Relaxed structures from a DFT study of interstitial H in a stack of amorphous HfO2 between W(110) electrodes with 6.2 more O per nm²

They can include metastable forms and reference structures, such as a clean host or a free molecule. Learned potentials proposed many of the starting structures, and made any amorphous part.

A periodic cell (HHf52O118W80), relaxed in r2SCAN:
251
Lattice="10.3903 0 0 -0.9665 10.9352 0 -1.0394 0.0606 28.8357" pbc="T T T"
W 7.853 2.577 0.036
W 5.146 3.377 0.026
W 7.674 5.386 0.017
W 2.495 6.701 0.01
W 7.129 10.838 0.029
W 0.104 2.043 0.06
W 2.514 4.061 0.085
W -0.127 4.824 0.329
W 1.565 0.329 2.195
W 9.312 1.006 2.238
W 6.635 1.689 2.242
W 3.985 2.372 2.188
W 6.425 4.413 2.231
W 3.76 5.101 2.24
W 8.805 6.522 2.246
W 6.174 7.156 2.179
W 3.524 7.868 2.187
W 0.849 8.54 2.15
W 8.585 9.205 2.178
W 5.933 9.889 2.162
W 3.25 10.599 2.152
W 1.345 3.032 2.262
W 9.057 3.725 2.289
W 1.106 5.826 2.276
W 5.424 0.687 4.43
W 4.955 6.164 4.44
W 7.372 8.211 4.443
W 4.7 8.904 4.41
W -0.606 10.247 4.443
W 2.765 1.354 4.471
W 0.115 2.043 4.501
W 7.843 2.732 4.48
W 5.181 3.418 4.469
W 2.531 4.1 4.472
W -0.138 4.775 4.482
W 7.598 5.461 4.467
W 2.297 6.848 4.462
W -0.371 7.52 4.465
W 2.046 9.575 4.453
W 7.125 10.935 4.458
W 9.323 0.997 6.702
W 6.646 1.717 6.677
W 3.974 2.395 6.691
W 6.406 4.426 6.718
W 3.762 5.107 6.694
W 1.035 5.796 6.67
W 6.156 7.168 6.656
W 3.514 7.88 6.65
W 0.817 8.568 6.671
W 8.574 9.199 6.7
W 5.926 9.899 6.65
W 3.254 10.588 6.706
W 1.58 0.321 6.777
W 1.327 3.063 6.764
W 9.06 3.761 6.768
W 8.819 6.471 6.763
W 2.215 6.872 8.6
W 8.123 0.023 8.83
W 5.502 0.715 8.75
W 4.947 6.156 8.848
W 7.956 2.679 8.927
W 2.565 4.167 8.862
W 7.329 8.157 8.857
W 4.769 8.792 8.902
W -0.537 10.134 8.913
W 0.236 2.013 8.991
W 5.298 3.341 8.999
W 7.506 5.411 9.017
W -0.321 7.392 8.962
W 2.098 9.639 8.995
W 3.062 1.455 9.066
W -0.066 4.664 9.188
O 3.231 5.925 10.192
O 7.976 9.67 10.191
O 5.44 10.413 10.182
O 8.173 6.969 10.285
O 0.702 0.613 10.413
O 3.562 3.187 10.372
O 8.343 4.117 10.388
O 5.763 4.931 10.361
O 3.419 8.725 10.516
O 0.397 3.199 10.64
O 3.17 0.091 10.8
O 8.407 1.423 10.763
O 0.159 6.194 10.753
Hf 1.858 7.515 11.398
Hf 6.879 2.759 11.639
O 0.087 8.505 11.775
Hf 4.012 4.839 11.851
Hf 3.889 10.374 11.909
Hf 6.983 10.458 11.888
Hf 0.559 10.486 12.015
Hf 9.096 7.096 12.143
O 6.295 0.932 12.197
Hf -0.14 2.22 12.361
O 9.868 0.036 12.505
O 5.44 9.161 12.497
O 2.411 6.084 12.649
O 2.379 9.092 12.743
O 1.711 1.472 12.833
O 5.522 3.652 12.751
O 7.902 8.669 12.807
O 8.346 2.896 13.095
O 4.975 6.095 13.106
O 7.621 6.075 13.185
O 3.157 3.844 13.415
O 0.248 3.904 13.399
O 4.132 0.288 13.695
O -0.185 6.319 13.695
Hf 6.177 7.627 13.722
O 0.309 9.774 14.09
O 7.75 0.057 14.231
Hf 3.056 1.963 14.323
Hf 8.834 4.848 14.29
Hf 1.613 5.111 14.289
Hf 8.739 10.087 14.503
O -0.415 1.318 14.553
Hf 5.207 4.595 14.676
Hf 2.23 9.627 14.797
O 4.497 8.569 14.865
Hf 8.062 2.023 15.137
O 7.023 3.824 15.077
O 7.351 8.613 15.243
O 4.597 2.713 15.404
O 1.845 3.169 15.513
O 3.457 5.436 15.529
O 5.882 6.482 15.536
O 9.472 3.47 15.721
Hf 5.426 10.183 15.674
O 2.269 0.596 15.773
O 2.24 7.993 15.985
O 8.5 5.852 16.051
O 0.887 5.511 16.223
O 6.655 1.207 16.333
O 3.475 10.479 16.299
Hf 0.469 1.714 16.386
O -1.348 10.549 16.402
Hf 4.198 7.224 16.703
H 8.955 1.597 16.819
Hf 7.432 7.396 16.987
Hf 2.538 4.305 17.241
O 5.881 9.13 17.223
Hf 5.231 2.274 17.345
O -0.953 7.986 17.304
Hf -0.945 4.658 17.43
O 4.898 4.254 17.472
Hf 1.018 7.375 17.549
Hf 3.083 0.069 17.812
O 3.242 2.189 17.819
O 0.61 3.238 17.804
O 2.863 6.248 17.86
O 0.958 9.427 17.867
O 5.746 6.61 18.043
O 7.813 3.517 18.18
O 0.948 0.801 18.27
Hf -1.115 9.861 18.305
O 5.204 0.474 18.55
O 0.228 5.728 18.613
O 8.068 5.982 18.653
O 4.048 8.563 18.711
O 8.326 0.188 18.832
O 7.601 8.561 18.827
Hf 6.316 4.856 18.886
O 2.325 4.144 19.286
Hf 5.766 9.755 19.288
O 5.814 2.807 19.453
Hf 7.977 2.002 19.623
O 1.523 7.606 19.585
Hf 1.552 2.256 19.72
O 2.864 0.447 19.858
O -0.564 2.477 20.145
Hf 1.338 5.597 20.255
Hf 7.977 7.21 20.348
O -0.813 9.537 20.322
Hf 4.705 1.268 20.439
Hf 3.177 8.168 20.449
O 6.711 5.534 20.804
O 4.116 10.055 20.821
O 6.867 0.817 20.868
O 6.309 8.46 20.912
O -0.547 6.591 21.019
O 3.264 2.564 21.089
O 3.138 6.201 21.123
O 7.809 3.115 21.644
O 1.009 4.087 21.563
O 1.013 1.348 21.657
O 1.908 9.155 21.745
Hf 0.243 10.201 21.811
Hf -0.534 2.985 22.223
O 4.875 1.194 22.545
O 7.802 7.075 22.595
O 4.052 8.099 22.651
Hf 7.146 4.921 22.809
Hf 3.497 10.112 22.848
Hf 6.932 1.435 22.881
Hf 6.065 8.147 22.946
Hf 2.507 2.274 22.958
Hf -0.493 6.818 23.018
Hf 3.377 6.087 23.141
O 8.937 1.307 23.188
O -1.214 4.84 23.166
O -0.677 8.971 23.163
O 2.667 0.168 23.281
O 5.719 10.174 23.303
O 5.455 6.096 23.377
O 1.464 6.745 23.504
O 3.053 4.174 23.597
O 6.352 3.281 23.669
O 0.644 2.55 23.925
O 3.706 10.147 24.908
O 3.106 2.049 25.036
O 6.073 8.172 25.041
O 6.808 1.212 25.085
Hf -0.716 1.405 25.085
O -0.792 7.048 25.071
O 0.859 0.147 25.166
O 7.284 5.333 25.179
O 1.173 8.971 25.225
O 7.855 10.402 25.188
O 3.413 6.406 25.273
Hf -0.895 9.201 25.26
Hf 1.906 10.963 25.4
O 8.732 3.154 25.496
O 1.004 4.965 25.576
Hf 5.779 10.172 25.617
Hf 6.56 3.174 25.73
Hf 2.854 3.99 25.691
O 4.865 4.349 25.747
Hf 1.482 7.034 25.745
Hf 5.522 6.328 25.913
Hf -1.106 5.079 26.108
O 0.084 6.645 27.293
O 2.817 0.189 27.423
O -0.074 1.034 27.408
O 7.256 4.105 27.417
O 4.759 7.656 27.42
O -0.644 9.127 27.386
O 4.591 10.443 27.424
O 5.231 2.316 27.485
O 2.441 2.979 27.491
O 2.13 8.273 27.488
O 7.012 9.704 27.476
O -0.289 3.832 27.653
W -1.249 7.519 28.744
W 6.472 8.047 28.74
W 3.739 8.843 28.746
W -1.656 10.342 28.73
W 4.448 0.656 28.762
W 1.71 1.337 28.754
W 4.103 6.084 28.828
W 1.077 9.548 28.753

A periodic cell (HHf52O118W80), relaxed in r2SCAN:
251
Lattice="10.3903 0 0 -0.9665 10.9352 0 -1.0394 0.0606 28.8357" pbc="T T T"
W 0.113 2.052 0.049
W 7.876 2.59 0.023
W 5.159 3.382 0.018
W 7.682 5.396 -0.001
W 2.494 6.704 0
W 7.133 10.845 0.024
W 2.518 4.065 0.078
W -0.114 4.829 0.329
W 0.86 8.541 2.148
W 3.258 10.604 2.144
W 1.573 0.331 2.19
W 9.324 1.01 2.229
W 6.648 1.692 2.231
W 3.996 2.374 2.183
W 6.437 4.415 2.22
W 3.771 5.105 2.229
W 8.815 6.521 2.236
W 6.183 7.156 2.169
W 3.535 7.869 2.182
W 8.593 9.208 2.168
W 5.946 9.892 2.155
W 1.356 3.033 2.256
W 9.068 3.727 2.283
W 1.122 5.829 2.274
W 5.441 0.681 4.424
W 4.968 6.161 4.432
W 7.386 8.207 4.434
W 4.714 8.897 4.395
W 2.061 9.574 4.449
W -0.588 10.245 4.435
W 7.141 10.93 4.448
W 2.782 1.352 4.464
W 0.132 2.041 4.491
W 7.859 2.728 4.47
W 5.198 3.416 4.458
W 2.548 4.096 4.463
W -0.123 4.772 4.473
W 7.613 5.456 4.459
W 2.314 6.843 4.457
W -0.356 7.517 4.455
W 6.175 7.158 6.649
W 3.535 7.882 6.647
W 5.946 9.892 6.643
W 9.351 0.986 6.682
W 6.658 1.715 6.664
W 3.997 2.388 6.681
W 6.424 4.417 6.708
W 3.781 5.101 6.683
W 1.05 5.789 6.657
W 0.838 8.563 6.668
W 8.599 9.184 6.688
W 3.276 10.581 6.702
W 1.601 0.313 6.775
W 1.347 3.059 6.751
W 9.08 3.746 6.763
W 8.835 6.461 6.753
W 2.232 6.868 8.591
W 7.145 10.899 8.748
W 5.533 0.709 8.754
W 2.577 4.164 8.839
W 4.968 6.144 8.837
W 8.014 2.648 8.9
W -0.299 7.378 8.938
W 7.349 8.124 8.857
W 4.784 8.781 8.908
W -0.53 10.125 8.921
W 3.085 1.454 9.048
W 0.274 2.003 8.997
W 5.314 3.322 9.001
W 7.519 5.401 9.013
W 2.105 9.642 9.02
W -0.05 4.649 9.188
O 3.252 5.933 10.184
O 7.992 9.68 10.174
O 5.475 10.409 10.201
O 8.155 6.945 10.319
O 3.562 3.185 10.372
O 8.376 4.106 10.368
O 5.785 4.915 10.37
O 0.654 0.614 10.458
O 3.44 8.721 10.529
O 0.421 3.195 10.67
O 3.17 0.112 10.821
O 0.171 6.189 10.759
O 8.494 1.468 11.011
Hf 1.865 7.502 11.381
Hf 6.879 2.732 11.547
Hf 4.026 4.817 11.795
O 0.107 8.443 11.909
Hf 3.904 10.373 11.886
Hf 6.993 10.425 11.868
Hf 0.556 10.435 11.972
Hf 9.117 7.037 12.136
O 6.295 0.927 12.208
Hf -0.164 2.146 12.301
O 5.433 9.138 12.519
O 8.926 10.866 12.549
O 2.414 6.045 12.629
O 5.545 3.628 12.733
O 7.901 8.609 12.833
O 2.389 9.095 12.756
O 1.706 1.401 12.864
O 8.337 2.946 13.105
O 4.992 6.083 13.077
O 7.662 6.005 13.235
O 3.182 3.81 13.389
O 0.226 3.805 13.496
O 4.182 0.258 13.721
O -0.169 6.239 13.713
Hf 6.187 7.6 13.708
Hf 1.61 5.059 14.24
O 0.305 9.71 14.212
O 6.768 10.916 14.2
Hf 3.112 1.93 14.258
Hf 8.847 4.802 14.317
O -0.447 1.259 14.545
Hf 8.745 10.036 14.509
Hf 5.245 4.541 14.595
Hf 2.243 9.605 14.788
Hf 7.998 1.965 14.909
O 4.582 8.502 14.935
O 7.028 3.789 15.086
O 7.352 8.587 15.285
O 4.659 2.665 15.397
O 1.892 3.114 15.498
O 3.478 5.369 15.494
O 5.928 6.394 15.509
Hf 5.486 10.15 15.73
O 2.321 0.592 15.754
O 9.336 3.152 15.925
O 2.282 7.89 15.895
O 8.529 5.752 16.11
O 0.882 5.408 16.198
Hf 0.564 1.692 16.325
O 3.533 10.438 16.309
O 6.806 1.203 16.36
Hf 4.188 7.048 16.55
O 8.847 10.728 16.477
Hf 7.475 7.389 17.005
O -0.895 7.995 17.134
Hf 2.554 4.242 17.237
Hf 5.349 2.322 17.319
O 6.04 9.281 17.344
O 4.889 4.286 17.468
Hf -0.98 4.563 17.488
Hf 1.047 7.302 17.457
O 1.048 9.405 17.723
Hf 3.167 0.094 17.787
O 3.344 2.2 17.774
O 0.645 3.18 17.782
O 2.856 6.205 17.832
O 5.735 6.688 18.021
O 1.052 0.787 18.186
O 7.702 3.477 18.192
Hf -0.943 9.811 18.201
O 5.309 0.545 18.562
O 0.193 5.715 18.582
O 8.037 5.934 18.663
O 4.042 8.642 18.758
Hf 6.24 4.919 18.898
O 7.799 8.541 18.851
O 8.495 0.269 19.058
O 2.282 4.129 19.289
Hf 5.657 9.77 19.332
O 1.478 7.628 19.504
O 5.762 2.905 19.556
Hf 1.541 2.233 19.717
O 2.905 0.49 19.812
Hf 7.882 2.207 19.815
H 8.044 10.902 19.844
O -0.575 2.604 20.136
Hf 1.308 5.618 20.235
O -0.797 9.932 20.258
Hf 7.916 7.176 20.371
Hf 4.684 1.327 20.466
Hf 3.086 8.221 20.451
O 6.635 5.548 20.815
O 4.065 10.101 20.834
O 6.849 0.835 20.896
O 6.293 8.501 20.892
O -0.585 6.692 20.994
O 3.22 2.596 21.091
O 3.084 6.255 21.097
O 0.974 4.226 21.631
O 0.993 1.437 21.661
O 7.791 3.162 21.655
O 1.823 9.202 21.726
Hf 0.184 10.276 21.898
Hf -0.527 3.063 22.271
O 4.843 1.23 22.552
O 7.748 7.099 22.59
O 3.999 8.138 22.623
Hf 6.908 1.42 22.947
Hf 7.082 4.96 22.888
Hf 6.014 8.171 22.95
Hf 3.452 10.144 22.86
Hf 2.496 2.323 22.987
Hf -0.531 6.847 23.024
O -1.261 4.886 23.142
Hf 3.318 6.116 23.14
O -0.763 8.992 23.147
O 8.922 1.354 23.186
O 2.637 0.212 23.265
O 5.675 10.199 23.293
O 5.397 6.136 23.35
O 1.423 6.793 23.491
O 3.043 4.207 23.605
O 6.319 3.278 23.672
O 0.631 2.598 23.94
O 3.665 10.176 24.903
O 3.079 2.074 25.04
O 6.041 8.195 25.024
O 0.829 0.166 25.106
O 6.772 1.217 25.09
Hf -0.742 1.433 25.127
O 7.24 5.363 25.128
O -0.835 7.079 25.063
O 1.132 8.999 25.204
O 7.822 10.442 25.189
O 3.381 6.443 25.254
Hf -0.936 9.22 25.282
Hf 2.835 0.053 25.418
O 8.697 3.187 25.465
O 0.977 4.998 25.566
Hf 2.819 4.032 25.725
O 4.839 4.377 25.73
Hf 5.76 10.176 25.653
Hf 6.516 3.182 25.751
Hf 1.449 7.061 25.752
Hf 5.482 6.345 25.935
Hf -1.162 5.107 26.16
O 0.065 6.667 27.284
O 2.819 0.194 27.421
O -0.086 1.054 27.364
O 7.279 4.143 27.376
O 4.749 7.682 27.407
O -0.651 9.146 27.37
O 4.585 10.456 27.419
O 5.252 2.347 27.457
O 2.442 2.979 27.483
O 2.12 8.284 27.474
O 7.001 9.699 27.461
O -0.29 3.832 27.638
W -1.251 7.526 28.745
W 6.473 8.048 28.732
W 3.73 8.85 28.748
W -1.646 10.358 28.728
W 4.456 0.664 28.769
W 1.716 1.345 28.751
W 4.112 6.087 28.813
W 1.07 9.547 28.756

A periodic cell (HHf52O118W80), relaxed in r2SCAN:
251
Lattice="10.3903 0 0 -0.9665 10.9352 0 -1.0394 0.0606 28.8357" pbc="T T T"
W 0.118 2.045 0.049
W 7.878 2.585 0.022
W 5.164 3.376 0.016
W 2.503 6.699 0.002
W 7.139 10.84 0.023
W 2.525 4.06 0.078
W -0.108 4.824 0.33
W 0.864 8.539 2.147
W 3.262 10.601 2.143
W 1.577 0.329 2.189
W 9.327 1.008 2.229
W 6.651 1.69 2.23
W 4 2.371 2.181
W 6.44 4.413 2.219
W 3.775 5.102 2.229
W 8.819 6.519 2.236
W 6.188 7.153 2.167
W 3.54 7.867 2.182
W 8.597 9.205 2.168
W 5.949 9.89 2.153
W 1.36 3.032 2.255
W 9.071 3.726 2.282
W 1.126 5.828 2.274
W 5.441 0.682 4.423
W 4.969 6.162 4.432
W 7.386 8.208 4.433
W 4.715 8.897 4.394
W 2.061 9.575 4.447
W -0.588 10.247 4.435
W 7.141 10.932 4.447
W 2.783 1.354 4.462
W 0.133 2.044 4.49
W 7.861 2.73 4.469
W 5.199 3.418 4.456
W 2.549 4.098 4.461
W -0.122 4.774 4.473
W 7.614 5.457 4.458
W 2.315 6.845 4.457
W -0.356 7.519 4.455
W 3.534 7.886 6.648
W 5.941 9.894 6.64
W 9.348 0.993 6.681
W 6.656 1.721 6.66
W 3.995 2.394 6.676
W 1.347 3.066 6.747
W 6.422 4.421 6.708
W 3.78 5.107 6.684
W 1.05 5.795 6.656
W 6.172 7.162 6.651
W 0.838 8.568 6.666
W 8.595 9.188 6.685
W 3.274 10.585 6.698
W 1.598 0.319 6.771
W 9.078 3.753 6.763
W 8.833 6.466 6.751
W 2.229 6.875 8.594
W 5.525 0.716 8.746
W 7.132 10.9 8.733
W 2.574 4.174 8.842
W 4.965 6.148 8.844
W 8.006 2.651 8.909
W -0.3 7.389 8.931
W 7.341 8.131 8.857
W 4.775 8.785 8.911
W -0.538 10.131 8.915
W 3.081 1.468 9.041
W 0.271 2.021 8.984
W 5.313 3.331 8.997
W 7.515 5.41 9.013
W 2.095 9.654 9.021
W -0.053 4.664 9.183
O 3.247 5.937 10.185
O 7.979 9.697 10.171
O 5.462 10.424 10.195
O 8.129 6.95 10.327
O 0.622 0.633 10.448
O 3.56 3.195 10.373
O 8.372 4.121 10.37
O 5.781 4.905 10.386
O 3.425 8.742 10.539
O 0.418 3.213 10.671
O 3.15 0.148 10.815
O 0.156 6.216 10.766
O 8.469 1.512 11.01
Hf 1.835 7.531 11.377
Hf 6.854 2.786 11.552
Hf 4.011 4.834 11.809
Hf 6.958 10.466 11.842
O 0.075 8.476 11.919
Hf 3.878 10.404 11.885
Hf 0.525 10.463 11.937
Hf 9.096 7.063 12.131
O 6.262 0.967 12.183
Hf -0.178 2.189 12.293
O 5.41 9.173 12.514
O 8.892 10.908 12.55
O 2.408 6.09 12.636
O 2.33 9.151 12.748
O 5.517 3.647 12.762
O 7.876 8.658 12.819
O 1.676 1.408 12.872
O 8.324 2.967 13.111
O 4.98 6.098 13.092
O 7.646 6.043 13.239
O 3.14 3.833 13.387
O 0.214 3.828 13.507
O 4.172 0.284 13.735
O -0.18 6.264 13.703
Hf 6.159 7.627 13.71
Hf 1.602 5.104 14.249
O 6.719 10.95 14.189
Hf 3.092 1.954 14.256
Hf 8.833 4.838 14.322
O 0.229 9.682 14.283
Hf 8.676 10.027 14.449
O -0.475 1.237 14.62
Hf 5.215 4.59 14.634
Hf 2.189 9.623 14.783
Hf 7.973 2.004 14.91
O 4.527 8.532 14.894
O 7.014 3.832 15.094
O 7.379 8.571 15.25
O 4.624 2.696 15.397
O 1.877 3.152 15.505
O 3.465 5.421 15.518
O 5.899 6.457 15.535
O 2.258 0.61 15.748
Hf 5.389 10.185 15.679
O 9.328 3.191 15.92
O 2.259 7.966 15.953
O 8.527 5.8 16.102
O 0.867 5.455 16.203
O 6.767 1.223 16.34
Hf 0.574 1.78 16.338
O 3.47 10.474 16.291
O 8.576 10.752 16.578
Hf 4.206 7.17 16.653
Hf 7.447 7.409 17.009
H 8.771 0.11 17.151
Hf 2.57 4.296 17.24
O -0.936 8.044 17.244
O 5.951 9.195 17.235
Hf 5.286 2.295 17.327
O 4.888 4.266 17.489
Hf -0.968 4.619 17.486
Hf 1.031 7.349 17.502
Hf 3.111 0.106 17.796
O 3.274 2.207 17.766
O 0.644 3.236 17.794
O 2.857 6.245 17.842
O 0.983 9.436 17.805
O 5.754 6.636 18.044
O 0.96 0.802 18.19
O 7.78 3.502 18.216
Hf -0.996 9.822 18.385
O 5.21 0.508 18.525
O 0.217 5.736 18.601
O 8.063 5.972 18.663
O 4.077 8.59 18.717
O 8.295 0.28 18.75
Hf 6.294 4.868 18.9
O 7.669 8.578 18.863
O 2.324 4.156 19.284
Hf 5.76 9.782 19.311
O 5.796 2.823 19.486
O 1.508 7.63 19.533
Hf 7.944 2.039 19.695
Hf 1.553 2.272 19.744
O 2.866 0.495 19.814
O -0.563 2.489 20.129
Hf 1.324 5.614 20.254
O -0.768 9.68 20.336
Hf 4.694 1.283 20.444
Hf 7.932 7.176 20.382
Hf 3.151 8.196 20.435
O 6.685 5.514 20.811
O 4.083 10.073 20.804
O 6.875 0.756 20.855
O 6.296 8.47 20.91
O -0.563 6.642 21.007
O 3.251 2.575 21.096
O 3.107 6.23 21.108
O 0.992 4.094 21.536
O 7.796 3.075 21.649
O 1.011 1.372 21.666
O 1.876 9.18 21.734
Hf 0.228 10.229 21.924
Hf -0.542 2.985 22.239
O 4.884 1.195 22.529
O 7.775 7.069 22.589
O 4.03 8.113 22.631
Hf 6.937 1.402 22.905
Hf 7.113 4.91 22.861
Hf 3.493 10.12 22.853
Hf 2.493 2.301 22.984
Hf -0.517 6.811 23.033
Hf 6.043 8.142 22.956
O -1.232 4.837 23.113
Hf 3.352 6.1 23.143
O 8.947 1.295 23.189
O -0.725 8.957 23.172
O 2.674 0.189 23.273
O 5.428 6.1 23.343
O 5.703 10.17 23.293
O 1.439 6.751 23.484
O 3.038 4.19 23.596
O 6.332 3.252 23.666
O 0.634 2.572 23.928
O 3.69 10.153 24.903
O 3.089 2.056 25.034
O 6.061 8.169 25.034
O 0.849 0.142 25.112
O 6.803 1.197 25.075
Hf -0.727 1.407 25.12
O 7.265 5.334 25.126
O -0.82 7.046 25.071
O 1.155 8.973 25.21
O 7.845 10.409 25.195
O 3.401 6.421 25.259
Hf -0.915 9.195 25.289
Hf 1.892 10.963 25.413
O 8.716 3.162 25.469
O 0.992 4.976 25.574
Hf 5.776 10.161 25.642
Hf 6.537 3.159 25.737
Hf 2.837 4.01 25.715
O 4.857 4.355 25.724
Hf 1.468 7.035 25.755
Hf 5.507 6.321 25.936
Hf -1.15 5.086 26.158
O 0.077 6.657 27.288
O 2.826 0.189 27.418
O -0.074 1.042 27.371
O 7.279 4.126 27.374
O 4.759 7.669 27.408
O -0.637 9.136 27.379
O 4.595 10.448 27.416
O 5.254 2.331 27.459
O 2.45 2.973 27.483
O 2.131 8.276 27.478
O 7.012 9.695 27.465
O -0.283 3.822 27.644
W 1.723 1.339 28.75
W -1.242 7.52 28.746
W 6.48 8.043 28.73
W 3.741 8.844 28.745
W -1.642 10.35 28.729
W 4.463 0.658 28.763
W 6.651 5.449 28.832
W 4.118 6.082 28.813
W 1.082 9.543 28.755
